Relaxed structures: P-62m CaAgP(10-10) on P4mm BaTiO3(100)

3 cells of CaAgP(10-10) on 5 of BaTiO3(100), with [0001] along [010]; the film is strained by −3.9% and −4.7% in the plane and +3.6% along its normal. The learned potential PET-MAD placed the film on the substrate, for up to three pairs of terminations. DFT then relaxed up to 6 Å on each side of the interface, with the rest of the substrate held and the rest of the film rigid, and the same atoms of each slab alone.

The strained slab of P-62m CaAgP(10-10) alone (36 Ag, 36 Ca and 36 P atoms), relaxed in r2SCAN+rVV10:
108
Lattice="3.9762 0 0 0 20.1895 0 0 0 38.4" pbc="T T F"
Ag 2.005 1.91 7.561
Ag 2.005 8.639 7.561
Ag 2.005 15.369 7.561
P 2.005 6.239 7.901
P 2.006 12.969 7.901
P 2.005 19.699 7.901
Ca 0.017 4.368 8.121
Ca 0.017 11.098 8.121
Ca 0.017 17.828 8.121
Ca 0.017 0.901 9.497
Ca 0.017 7.631 9.497
Ca 0.017 14.361 9.497
P 2.005 2.999 9.909
P 2.006 9.729 9.908
P 2.006 16.458 9.908
Ag 2.005 5.461 10.414
Ag 2.005 12.191 10.413
Ag 2.005 18.92 10.414
Ag 2.006 1.313 12.043
Ca 0.018 3.562 11.993
Ag 2.006 8.043 12.043
Ca 0.018 10.292 11.993
Ag 2.006 14.773 12.043
Ca 0.018 17.021 11.993
P 0.018 6.365 12.051
P 0.018 13.095 12.051
P 0.018 19.825 12.051
Ag 2.007 5.501 13.603
Ag 2.007 12.231 13.603
Ag 2.007 18.96 13.603
P 2.006 2.989 14.097
P 2.006 9.719 14.097
P 2.006 16.449 14.097
Ca 0.019 1.001 14.584
Ca 0.019 7.731 14.584
Ca 0.019 14.461 14.584
Ca 0.018 4.366 15.717
Ca 0.018 11.096 15.717
Ca 0.018 17.826 15.717
P 2.006 6.353 16.206
P 2.006 13.082 16.206
P 2.006 19.812 16.206
Ag 2.006 2.133 16.698
Ag 2.006 8.863 16.698
Ag 2.006 15.593 16.698
Ca 0.019 0.184 18.293
P 0.018 2.998 18.292
Ag 2.006 4.673 18.289
Ca 0.019 6.914 18.293
P 0.018 9.728 18.292
Ag 2.006 11.403 18.289
Ca 0.019 13.643 18.293
P 0.018 16.458 18.292
Ag 2.006 18.133 18.289
Ag 2.007 2.136 19.885
Ag 2.007 8.866 19.885
Ag 2.007 15.596 19.885
P 2.006 6.354 20.378
P 2.006 13.084 20.378
P 2.006 19.814 20.378
Ca 0.019 4.366 20.866
Ca 0.019 11.096 20.866
Ca 0.019 17.826 20.866
Ca 0.018 1.001 21.999
Ca 0.018 7.731 21.999
Ca 0.018 14.461 21.999
P 2.006 2.988 22.488
P 2.006 9.718 22.488
P 2.006 16.448 22.488
Ag 2.006 5.498 22.98
Ag 2.006 12.228 22.98
Ag 2.006 18.958 22.98
Ag 2.006 1.308 24.571
Ca 0.019 3.549 24.575
P 0.018 6.363 24.574
Ag 2.006 8.038 24.571
Ca 0.019 10.278 24.575
P 0.018 13.093 24.574
Ag 2.006 14.768 24.571
Ca 0.019 17.008 24.575
P 0.018 19.823 24.574
Ag 2.007 5.501 26.167
Ag 2.007 12.231 26.167
Ag 2.007 18.96 26.167
P 2.005 2.981 26.64
P 2.005 9.711 26.64
P 2.005 16.441 26.64
Ca 0.018 1.005 27.145
Ca 0.018 7.735 27.145
Ca 0.018 14.465 27.145
Ca 0.018 4.328 28.237
Ca 0.018 11.058 28.237
Ca 0.018 17.788 28.237
P 2.005 6.364 28.812
P 2.005 13.094 28.812
P 2.005 19.824 28.812
Ag 2.002 2.12 29.272
Ag 2.002 8.85 29.272
Ag 2.002 15.58 29.272
Ag 2.008 4.538 30.648
Ag 2.008 11.268 30.648
Ag 2.008 17.998 30.648
Ca 0.014 0.214 30.794
Ca 0.014 6.944 30.794
Ca 0.014 13.674 30.794
P 0.021 3.006 30.855
P 0.021 9.736 30.855
P 0.021 16.466 30.855
